Relaxed structures from a DFT study of an O vacancy near the interface of amorphous HfO2 on amorphous InGaZnO4

They can include metastable forms and reference structures, such as a clean host or a free molecule. Learned potentials proposed many of the starting structures, and made any amorphous part.

A reaction's end (Ga20H2Hf40In20O159Zn20), relaxed in r2SCAN:
261
Lattice="11 0 0 0 11 0 0 0 26.3517" pbc="T T T"
O 5.98 8.373 0.018
O 7.909 0.972 0.06
In 1.68 9.284 0.192
O 4.223 5.715 0.389
O 5.186 0.061 0.456
Ga 0.922 4.284 0.724
O 3.377 8.253 0.697
O 10.326 5.484 0.751
In 9.551 2.13 0.934
Zn 5.254 2.021 1.015
O 0.191 7.896 1.083
Zn 6.975 7.444 1.488
O 7.567 9.718 1.538
O 7.172 5.372 1.642
In 4.828 9.551 1.838
O 0.743 10.26 1.808
In 9.678 9.539 1.853
In 1.881 1.012 1.952
O 0.733 2.804 1.979
O 1.8 5.345 1.996
Zn 7.28 0.562 2.117
O 3.666 2.13 2.196
Ga 8.992 5.478 2.182
In 3.608 6.569 2.242
O 8.78 7.426 2.252
O 6.651 2.4 2.354
Ga 0.645 6.773 2.485
O 9.277 0.752 2.594
O 9.218 3.621 2.627
O 5.358 7.714 2.727
Zn 6.191 4.2 2.909
O 3.186 10.423 2.853
Zn 2.98 3.724 2.967
O 1.966 7.819 3.145
O 4.498 4.898 3.447
O 5.826 10.846 3.396
O 10.425 5.906 3.587
Ga 1.575 9.604 3.59
Zn 4.215 0.909 3.745
In 0.094 3.835 3.793
Zn 8.124 2.49 3.908
O 10.332 9.271 3.911
O 1.179 0.62 4.073
O 7.613 5.995 4.484
In 9.084 7.593 4.49
In 10.15 0.365 4.598
O 1.978 4.007 4.6
In 5.75 7.213 4.732
Ga 6.802 10.395 4.868
O 6.708 3.305 5.027
O 3.629 6.838 4.965
O 7.267 8.667 4.974
O 8.125 0.725 5.205
O 10.135 2.659 5.195
O 3.68 1.74 5.383
O 2 9.457 5.451
In 3.631 4.823 5.591
Ga 7.215 4.853 5.873
In 1.947 0.681 6.102
Zn 5.354 2.212 6.078
Ga 2.944 8.037 6.144
O 5.939 0.131 6.338
O 5.6 5.652 6.331
O 9.878 7.564 6.452
O 10.909 10.815 6.518
O 4.696 8.537 6.702
Zn 0.324 8.872 6.758
Ga 10.553 3.126 6.944
Ga 7.688 1.037 7.082
O 0.015 4.838 7.415
O 8.28 4.949 7.372
O 1.761 7.519 7.45
Ga 4.809 10.201 7.476
O 3.198 4.538 7.622
Ga 9.69 6.162 7.586
O 0.908 1.997 7.66
O 6.382 2.283 7.727
Zn 5.524 7.047 7.709
O 3.084 10.828 7.727
O 9.113 2.246 7.787
Zn 1.671 5.68 8.08
O 8.428 10.678 8.093
In 10.333 0.52 8.503
O 7.176 7.345 8.663
In 7.678 3.563 8.908
O 0.506 9.671 8.891
O 5.678 10.448 9.061
Zn 1.923 2.444 9.202
O 4.441 6.535 9.237
Ga 4.153 4.608 9.267
O 10.177 6.717 9.344
In 7.525 9.26 9.286
Ga 2.299 10.114 9.254
Zn 5.469 1.462 9.437
O 3.839 2.742 9.601
O 6.003 4.553 10.018
Ga 10.811 8.376 10.033
O 3.538 8.98 9.976
O 2.36 5.467 10.179
O 7.111 2.083 10.347
O 2.083 0.577 10.351
O 8.943 4.042 10.533
In 6.29 6.641 10.5
Ga 3.089 7.219 10.507
O 10.001 1.077 10.581
O 9.224 9.091 10.677
Ga 9.544 5.747 10.814
O 1.099 2.956 10.944
Ga 4.868 9.887 11.029
O 1.29 7.944 11.06
O 6.404 8.774 11.109
In 8.087 0.561 11.348
O 5.086 0.696 11.302
Zn 0.598 0.459 11.576
In 3.416 1.849 11.558
Ga 1.635 4.554 11.705
O 8.094 6.47 11.658
Zn 6.91 3.353 11.827
O 4.491 6.751 11.88
In 10.107 2.944 11.952
O 10.858 5.244 11.999
O 3.37 3.88 12.235
In 8.522 8.514 12.632
O 4.124 9.416 12.682
O 0.193 9.954 12.659
Ga 4.417 5.209 12.826
O 8.205 2.153 12.911
Ga 0.923 8.311 12.915
O 7.923 10.526 13.119
O 6.083 4.436 13.238
O 0.082 1.63 13.31
Zn 5.431 8.182 13.258
O 2.868 1.099 13.413
O 1.847 6.759 13.42
O 10.277 7.52 13.522
O 1.17 4.071 13.665
Zn 7.614 5.795 13.663
O 7.114 7.616 13.84
O 9.154 4.642 14.135
Zn 3.381 10.363 14.134
Hf 10.965 5.695 14.198
Zn 10.746 10.901 14.228
Hf 1.696 2.319 14.448
Hf 7.894 0.956 14.681
O 4.046 5.5 14.65
O 1.825 9.046 14.77
Hf 2.826 7.171 15.147
O 4.586 8.141 15.112
O 6.314 2.305 15.259
O 9.219 10.458 15.334
Hf 5.326 4.115 15.378
O 0.955 0.608 15.706
O 3.662 2.702 15.666
O 9.15 2.174 15.835
O 1.426 5.827 15.792
O 6.916 5.258 15.886
O 6.631 10.808 15.944
O 4.037 10.658 15.988
O 1.147 3.1 16.237
Hf 8.787 4.258 16.17
O 9.994 5.891 16.159
Hf 5.13 1.22 16.59
O 7.262 8.121 16.63
Hf 5.505 9.105 16.554
Hf 1.222 9.76 16.689
O 10.68 8.351 16.939
Hf 8.835 9.297 16.892
O 2.276 7.88 17.091
Hf 10.809 1.824 17.237
O 4.88 4.158 17.375
Hf 0.523 6.537 17.439
Hf 2.657 3.398 17.494
O 10.182 3.759 17.591
O 10.553 10.753 17.689
O 4.892 7.479 17.788
Hf 6.553 6.236 17.945
O 7.731 4.381 18.058
O 6.388 1.506 18.2
O 3.924 1.941 18.222
O 2.317 10.216 18.254
O 1.501 1.987 18.503
O 1.958 5.065 18.516
O 5.036 9.958 18.48
O 8.033 10.218 18.454
O 7.905 7.174 18.97
Hf 3.426 8.407 18.997
O 9.712 1.808 19.087
O 10.436 5.917 19.099
Hf 5.7 3.265 19.174
Hf 9.24 3.79 19.375
Hf 2.869 0.729 19.582
O 5.683 5.399 19.551
O 1.582 7.634 19.602
Hf 9.675 10.851 19.588
Hf 6.35 10.942 19.709
O 10.101 8.848 19.909
O 7.425 3.016 20.285
Hf 1.068 5.494 20.346
O 4.904 1.185 20.425
Hf 9.162 7.047 20.467
O 0.56 0.115 20.565
O 2.995 9.853 20.582
O 0.14 3.683 20.66
O 4.41 3.664 20.692
O 4.19 7.55 20.665
O 8.107 0.086 20.848
O 8.809 5.077 20.89
Hf 0.855 9.035 21.042
O 2.485 1.903 21.251
Hf 4.524 5.626 21.416
O 6.035 9.726 21.42
O 0.07 6.91 21.614
H 9.71 1.261 21.671
Hf 0.628 1.988 21.791
O 2.39 5.717 21.822
O 8.052 7.744 21.97
Hf 7.534 3.967 22.095
H 9.448 1.756 22.235
O 6.323 5.516 22.187
Hf 4.298 2.248 22.321
Hf 4.181 9.156 22.314
Hf 7.937 9.73 22.423
O 10.12 9.555 22.473
O 2.099 8.52 22.557
O 4.138 0.155 22.825
O 6.251 2.524 22.922
O 4.115 4.219 23.111
O 8.807 2.747 23.243
O 5.048 7.512 23.245
O 0.8 0.656 23.414
O 0.522 3.207 23.431
Hf 1.433 6.815 23.364
O 8.435 5.248 23.454
Hf 7.091 6.812 23.693
O 8.573 0.109 23.945
O 7.262 8.839 24.099
O 3.354 2.055 24.26
Hf 9.856 4.146 24.369
Hf 10.434 10.354 24.359
O 10.902 5.96 24.453
O 6.15 0.273 24.553
Hf 7.368 1.904 24.612
O 2.871 6.248 24.569
O 3.774 9.268 24.569
O 0.57 8.536 24.821
Hf 4.149 0.193 24.909
O 5.777 5.734 24.886
Hf 1.31 1.945 25.009
Hf 4.048 4.29 25.12
Hf 4.426 7.377 25.383
O 8.218 6.699 25.526
O 5.607 3.021 25.714
O 8.343 3.486 25.669
O 10.825 0.727 25.831
Hf 7.268 9.983 25.83
O 10.849 3.203 25.918
Hf 10.073 7.218 25.865
O 9.325 9.287 25.912
O 2.3 3.634 25.976
O 2.403 0.392 26.125
Zn 6.979 4.825 26.16

A reaction's end (Ga20H2Hf40In20O159Zn20), relaxed in r2SCAN:
261
Lattice="11 0 0 0 11 0 0 0 26.3517" pbc="T T T"
O 7.918 1.142 0.018
O 6.039 8.443 0.09
In 1.698 9.353 0.233
O 5.211 0.119 0.479
O 4.298 5.774 0.451
Ga 0.798 4.337 0.696
O 3.409 8.316 0.695
In 9.639 2.062 0.944
O 10.351 5.619 0.887
Zn 5.215 2.054 1.012
O 0.165 7.991 1.12
Zn 6.943 7.447 1.518
O 7.638 9.831 1.51
O 7.169 5.395 1.621
In 4.852 9.585 1.823
In 1.898 1.045 1.938
O 0.681 2.805 1.949
In 9.682 9.544 1.87
O 0.735 10.31 1.871
O 1.79 5.341 1.992
Zn 7.256 0.633 2.053
O 3.645 2.174 2.233
Ga 8.962 5.512 2.234
In 3.591 6.635 2.23
O 8.726 7.454 2.308
O 6.591 2.423 2.405
Ga 0.61 6.77 2.451
O 9.244 0.846 2.681
O 9.206 3.669 2.654
O 5.355 7.746 2.766
Zn 2.945 3.813 2.886
Zn 6.168 4.231 2.858
O 3.209 10.45 2.857
O 1.946 7.82 3.129
O 5.85 10.86 3.405
O 4.505 4.903 3.47
O 10.43 5.942 3.64
Ga 1.612 9.618 3.581
Zn 4.245 0.95 3.735
In 0.086 3.854 3.783
Zn 8.124 2.466 3.865
O 10.304 9.288 3.936
O 1.215 0.626 4.11
O 7.642 5.965 4.51
In 9.097 7.598 4.52
In 10.182 0.374 4.613
O 1.979 4.001 4.576
In 5.772 7.174 4.736
O 3.652 6.823 4.946
Ga 6.83 10.376 4.854
O 7.269 8.642 5.004
O 6.77 3.248 5.083
O 8.162 0.67 5.247
O 10.189 2.644 5.199
O 3.731 1.742 5.412
O 2.049 9.432 5.44
In 3.635 4.803 5.557
Ga 7.251 4.811 5.896
In 2.013 0.627 6.1
Zn 5.418 2.159 6.098
Ga 2.984 8.01 6.134
O 5.961 0.085 6.34
O 5.626 5.611 6.318
O 9.899 7.518 6.476
O 10.953 10.746 6.513
O 4.738 8.467 6.724
Zn 0.371 8.801 6.774
Ga 10.62 3.063 6.945
Ga 7.726 0.974 7.096
O 0.061 4.774 7.436
O 8.322 4.898 7.401
O 1.805 7.436 7.408
Ga 4.864 10.137 7.484
O 0.986 1.933 7.613
O 3.269 4.494 7.581
Ga 9.746 6.104 7.593
O 6.452 2.232 7.739
Zn 5.553 6.968 7.73
O 3.128 10.725 7.714
O 9.181 2.171 7.772
Zn 1.731 5.613 8.098
O 8.451 10.595 8.084
In 10.389 0.401 8.458
O 7.192 7.272 8.694
O 0.578 9.539 8.846
In 7.792 3.462 8.937
O 5.735 10.402 9.058
Zn 2.013 2.281 9.167
Ga 4.197 4.527 9.262
O 4.507 6.434 9.259
O 10.246 6.683 9.334
In 7.554 9.192 9.276
Ga 2.36 9.995 9.259
Zn 5.502 1.386 9.456
O 3.924 2.671 9.553
O 6.093 4.467 10.011
O 3.63 8.898 9.993
O 2.389 5.397 10.107
Ga 10.888 8.337 10.084
O 2.135 0.465 10.29
O 7.177 1.952 10.312
O 10.085 0.93 10.43
Ga 3.146 7.136 10.539
O 9.028 3.966 10.585
In 6.324 6.585 10.556
O 9.265 9.038 10.623
Ga 9.627 5.693 10.783
O 1.326 2.76 10.947
O 1.386 7.904 11.082
O 6.48 8.771 11.105
Ga 4.907 9.835 11.097
O 5.046 0.662 11.313
In 8.313 0.637 11.399
Zn 0.642 0.587 11.576
In 3.376 1.832 11.571
Ga 1.701 4.411 11.634
O 8.176 6.428 11.624
Zn 6.754 3.313 11.724
O 0.001 5.221 11.906
O 4.537 6.737 11.877
O 3.489 3.911 12.136
In 9.885 3.219 12.432
In 8.583 8.44 12.573
O 0.27 9.942 12.592
O 4.208 9.395 12.773
O 7.944 2.161 12.923
Ga 4.457 5.218 12.883
Ga 1.052 8.32 12.973
O 6.179 4.516 13.139
O 8.102 10.495 13.076
O 10.781 1.544 13.202
O 2.633 0.995 13.317
O 10.387 7.471 13.365
O 2.01 6.685 13.454
Zn 5.506 8.238 13.471
O 1.173 3.905 13.581
Zn 7.755 5.776 13.681
O 7.204 7.61 13.844
O 9.392 4.592 13.974
Zn 10.283 10.72 13.997
Hf 0.229 5.713 14.126
Zn 3.281 10.31 14.149
Hf 1.431 2.11 14.461
Hf 7.463 0.977 14.672
O 4.256 5.512 14.71
O 1.844 8.846 14.751
O 5.684 2.264 15.082
Hf 2.986 7.124 15.273
O 4.706 8.207 15.317
Hf 5.667 4.24 15.403
O 0.686 0.323 15.55
O 9.011 10.907 15.454
O 7.347 5.197 15.644
O 6.117 10.831 15.731
O 8.457 2.36 15.793
O 2.905 2.624 15.815
O 1.657 5.626 15.844
O 0.108 2.803 15.922
O 10.212 6.024 15.904
O 3.376 10.735 16.04
Hf 9.18 4.289 16.166
Hf 4.527 1.27 16.514
Hf 10.044 1.173 16.666
Hf 1.304 9.725 16.721
Hf 5.843 9.039 16.759
O 7.52 8.047 16.924
O 2.398 7.827 17.14
O 10.808 8.253 17.142
O 5.389 4.312 17.341
Hf 1.771 3.356 17.438
Hf 0.605 6.411 17.454
O 10.865 4.332 17.646
O 8.298 4.625 17.948
O 5.092 7.398 17.909
O 10.487 10.579 17.857
O 5.851 1.486 18.035
Hf 9.035 8.768 18.133
O 3.47 2.301 18.245
Hf 6.736 6.113 18.164
O 2.303 10.231 18.325
O 9.311 1.932 18.423
O 1.025 1.928 18.533
O 5.106 9.912 18.502
O 2.087 5.12 18.576
O 7.947 10.386 18.575
Hf 3.552 8.482 19.005
Hf 5.201 3.234 19.15
O 8.119 7.19 19.207
Hf 9.796 3.786 19.262
O 10.567 6.125 19.319
Hf 6.283 0.252 19.716
Hf 2.556 0.828 19.655
O 5.855 5.29 19.723
O 1.661 7.735 19.684
Hf 9.685 0.355 19.76
O 9.948 9.006 20
O 6.848 2.585 20.152
O 4.559 1.297 20.37
Hf 1.327 5.703 20.387
O 0.662 0.109 20.47
H 9.839 2.228 20.554
O 8.652 4.761 20.56
O 3.034 9.906 20.595
O 0.34 3.958 20.72
O 4.256 7.582 20.659
O 4.141 3.849 20.791
O 8.011 0.254 20.91
Hf 9.225 6.695 20.932
Hf 0.832 9.099 21.001
O 2.235 1.962 21.38
O 5.97 9.908 21.424
Hf 4.606 5.747 21.604
H 9.96 0.817 21.747
Hf 7.399 3.662 21.733
O 0.132 6.995 21.738
Hf 0.3 2.112 21.867
O 7.866 7.837 21.857
O 2.498 5.929 21.988
Hf 4.069 2.343 22.32
O 6.438 5.305 22.317
Hf 4.179 9.25 22.264
Hf 7.889 9.785 22.356
O 2.067 8.691 22.587
O 10.064 9.477 22.574
O 4.047 0.248 22.849
O 6.143 2.46 22.89
O 8.885 5.674 22.881
O 8.814 2.85 22.962
O 5.031 7.439 23.121
O 4.103 4.297 23.22
O 0.733 0.737 23.487
O 0.422 3.319 23.503
Hf 1.488 6.982 23.453
Hf 7.192 6.791 23.608
O 8.543 0.15 23.962
O 7.215 8.85 24.08
Hf 9.731 4.359 24.188
O 3.256 2.13 24.315
Hf 10.427 10.392 24.326
Hf 7.428 1.927 24.426
O 3.913 9.311 24.538
O 6.131 0.349 24.573
O 0.032 6.008 24.564
O 2.896 6.369 24.703
Hf 4.132 0.273 24.887
O 5.825 5.884 24.904
O 0.612 8.617 24.879
Hf 1.208 2.042 25.011
O 8.124 3.697 25.241
Hf 3.949 4.382 25.192
O 8.383 6.54 25.31
Hf 4.517 7.451 25.344
O 5.478 3.168 25.828
Hf 7.278 10.057 25.788
O 10.817 0.771 25.914
O 10.645 3.335 25.898
Hf 10.116 7.275 25.851
O 9.301 9.29 25.876
O 2.193 3.708 26
O 2.401 0.413 26.156
Zn 6.805 4.768 26.182

A reaction's end (Ga20Hf40In20O159Zn20), relaxed in r2SCAN:
259
Lattice="11 0 0 0 11 0 0 0 26.3517" pbc="T T T"
O 7.875 1.163 0.063
O 6.033 8.378 0.051
In 1.67 9.251 0.256
O 4.263 5.72 0.411
O 5.131 0.074 0.455
Ga 0.747 4.3 0.657
O 3.416 8.264 0.668
O 10.251 5.499 0.803
In 9.667 1.996 0.971
Zn 5.162 1.963 1.11
O 0.177 7.866 1.111
O 7.205 5.346 1.536
Zn 6.941 7.441 1.544
O 7.583 9.8 1.495
In 4.829 9.563 1.846
O 0.717 10.231 1.844
O 0.614 2.75 1.864
O 1.753 5.305 1.941
In 9.656 9.503 1.894
In 1.843 0.985 1.975
Zn 7.28 0.6 2.132
O 3.58 2.132 2.229
In 3.592 6.583 2.228
Ga 8.958 5.473 2.268
O 8.738 7.436 2.266
O 6.579 2.395 2.393
Ga 0.64 6.733 2.505
O 9.272 0.707 2.636
O 9.182 3.6 2.659
O 5.349 7.718 2.74
Zn 6.17 4.222 2.801
Zn 2.936 3.792 2.888
O 3.172 10.406 2.861
O 1.973 7.798 3.12
O 4.499 4.9 3.389
O 5.812 10.845 3.395
O 10.411 5.898 3.613
Ga 1.565 9.578 3.618
Zn 4.182 0.895 3.782
In 0.072 3.795 3.785
Zn 8.093 2.486 3.939
O 10.345 9.24 3.936
O 1.182 0.599 4.094
O 7.634 5.947 4.427
O 1.963 4.002 4.55
In 9.086 7.582 4.526
In 10.156 0.343 4.637
In 5.738 7.192 4.738
Ga 6.798 10.38 4.861
O 3.617 6.774 4.962
O 7.265 8.647 4.958
O 6.711 3.269 5.078
O 8.128 0.699 5.212
O 10.166 2.615 5.214
O 3.671 1.735 5.417
O 2.01 9.408 5.464
In 3.668 4.738 5.554
Ga 7.245 4.831 5.861
In 1.964 0.646 6.139
Zn 5.356 2.194 6.117
Ga 2.96 7.982 6.146
O 5.932 0.117 6.32
O 5.637 5.647 6.307
O 9.912 7.542 6.457
O 10.933 10.778 6.539
O 4.721 8.499 6.664
Zn 0.364 8.838 6.796
Ga 10.602 3.078 6.961
Ga 7.705 1 7.088
O 0.048 4.798 7.428
O 8.31 4.926 7.368
O 1.795 7.462 7.467
Ga 4.837 10.156 7.465
O 3.252 4.45 7.601
Ga 9.728 6.129 7.574
O 0.956 1.958 7.685
Zn 5.573 7.03 7.694
O 3.11 10.758 7.741
O 6.417 2.241 7.75
O 9.147 2.21 7.789
Zn 1.734 5.609 8.025
O 8.454 10.627 8.069
In 10.355 0.469 8.518
O 7.194 7.328 8.681
In 7.75 3.512 8.917
O 0.574 9.643 8.906
O 5.734 10.405 9.022
Zn 1.984 2.402 9.242
Ga 4.227 4.562 9.223
O 4.457 6.515 9.187
O 10.159 6.733 9.313
In 7.552 9.243 9.295
Ga 2.358 10.095 9.31
Zn 5.545 1.371 9.438
O 3.918 2.706 9.665
O 6.053 4.539 9.949
Ga 10.846 8.36 10.046
O 3.603 8.966 10.047
O 2.47 5.374 10.167
O 7.162 2.025 10.348
O 2.204 0.597 10.361
O 10.017 0.98 10.534
In 6.28 6.626 10.502
Ga 3.127 7.172 10.474
O 8.892 4.03 10.659
O 9.259 9.089 10.683
Ga 9.511 5.76 10.764
O 0.983 2.941 10.885
O 1.359 7.899 11.013
O 6.464 8.754 11.137
Ga 4.897 9.784 11.18
O 5.245 0.571 11.348
In 8.195 0.603 11.436
Zn 0.65 0.718 11.549
In 3.601 1.734 11.59
Ga 1.603 4.509 11.579
O 8.083 6.485 11.645
Zn 6.974 3.37 11.765
O 4.485 6.676 11.835
O 10.93 5.433 11.852
In 10.061 3.18 12.311
O 3.307 3.695 12.443
In 8.491 8.508 12.616
O 0.579 10.102 12.63
Ga 4.389 5.136 12.787
O 4.134 9.345 12.831
Ga 1.081 8.393 12.861
O 8.219 2.169 12.958
O 6.089 4.426 13.118
O 8.005 10.52 13.185
O 0.245 1.73 13.307
O 10.361 7.682 13.359
O 2.99 1.066 13.467
O 1.126 4.208 13.476
O 1.933 6.835 13.471
Zn 5.439 8.159 13.479
Zn 7.603 5.767 13.582
O 9.326 4.653 13.894
O 7.152 7.606 13.885
Hf 0.074 5.879 14.033
Hf 1.948 2.572 14.23
Zn 10.899 10.927 14.163
Zn 3.294 10.311 14.288
O 4.16 5.557 14.595
Hf 7.837 0.963 14.736
O 1.867 8.922 14.915
O 6.101 2.295 15.165
Hf 2.911 7.138 15.272
O 4.663 8.152 15.335
O 9.473 0.1 15.444
Hf 5.423 4.183 15.383
O 7.112 5.223 15.584
O 3.519 2.933 15.747
O 1.011 0.27 15.8
O 1.603 5.605 15.796
O 8.926 2.446 15.912
O 0.865 2.747 15.879
O 10.111 6.088 15.857
O 6.556 10.874 15.93
Hf 8.939 4.451 16.025
O 4.003 10.652 16.117
Hf 4.943 1.309 16.553
Hf 5.645 9.181 16.725
Hf 10.531 1.399 16.798
Hf 1.135 9.566 16.828
O 7.311 8.019 16.918
O 2.271 7.723 17.206
O 10.662 8.137 17.199
Hf 2.073 3.352 17.385
O 10.712 4.184 17.448
O 5.357 4.366 17.379
Hf 0.522 6.289 17.379
O 10.462 10.563 17.83
O 8.14 4.695 17.893
O 4.925 7.481 17.926
Hf 6.533 6.178 18.079
Hf 8.858 8.61 18.059
O 6.088 1.536 18.172
O 3.641 2.241 18.225
O 1.204 1.841 18.346
O 2.273 10.184 18.32
O 2.005 5.074 18.551
O 5.06 9.959 18.625
O 7.885 10.26 18.651
O 9.546 1.918 18.757
Hf 3.443 8.471 19.036
Hf 9.623 3.934 19.119
Hf 5.323 3.289 19.229
O 8.02 7.158 19.178
O 10.504 6.024 19.256
Hf 9.593 0.091 19.614
Hf 2.645 0.831 19.599
O 5.697 5.412 19.703
Hf 6.287 0.177 19.799
O 1.612 7.698 19.769
O 9.936 8.9 19.947
O 6.961 2.779 20.263
O 4.626 1.291 20.392
Hf 1.249 5.648 20.368
O 8.554 4.853 20.52
O 0.237 3.823 20.577
O 2.886 9.958 20.638
O 0.361 0.239 20.66
O 4.2 7.643 20.716
O 4.15 3.814 20.795
Hf 9.173 6.723 20.899
O 8.122 0.292 20.984
Hf 0.757 9.103 21.069
O 2.278 1.954 21.305
O 5.985 9.915 21.484
Hf 4.595 5.734 21.585
O 0.084 6.94 21.73
Hf 0.365 2.149 21.878
Hf 7.57 3.683 21.911
O 2.457 5.855 21.94
O 7.874 7.853 21.877
Hf 4.113 2.311 22.325
O 6.427 5.292 22.279
Hf 4.137 9.209 22.273
Hf 7.882 9.813 22.439
O 9.399 2.855 22.453
O 10.077 9.519 22.548
O 2.029 8.64 22.592
O 4.011 0.205 22.838
O 8.867 5.592 22.845
O 6.205 2.408 22.881
O 5.037 7.401 23.117
O 4.122 4.247 23.221
O 0.763 3.356 23.442
Hf 1.482 6.92 23.442
O 0.599 0.773 23.463
Hf 7.164 6.759 23.569
O 8.518 0.057 24.043
Hf 9.94 4.243 23.991
O 7.207 8.784 24.095
O 3.272 2.061 24.315
Hf 10.376 10.361 24.399
O 0.012 5.951 24.521
O 3.852 9.219 24.494
O 6.07 0.213 24.555
O 8.085 3.706 24.706
O 2.901 6.284 24.653
Hf 6.966 2.007 24.772
Hf 4.062 0.164 24.893
O 5.81 5.794 24.879
O 0.576 8.535 24.874
Hf 1.247 1.973 25.029
Hf 3.943 4.357 25.195
O 8.321 6.538 25.308
Hf 4.518 7.392 25.354
O 5.492 2.986 25.78
O 10.598 3.263 25.76
Hf 7.276 9.989 25.792
O 10.81 0.71 25.93
Hf 10.098 7.198 25.865
O 9.291 9.216 25.914
O 2.175 3.673 25.985
Zn 7.16 4.973 26.019
O 2.349 0.345 26.11
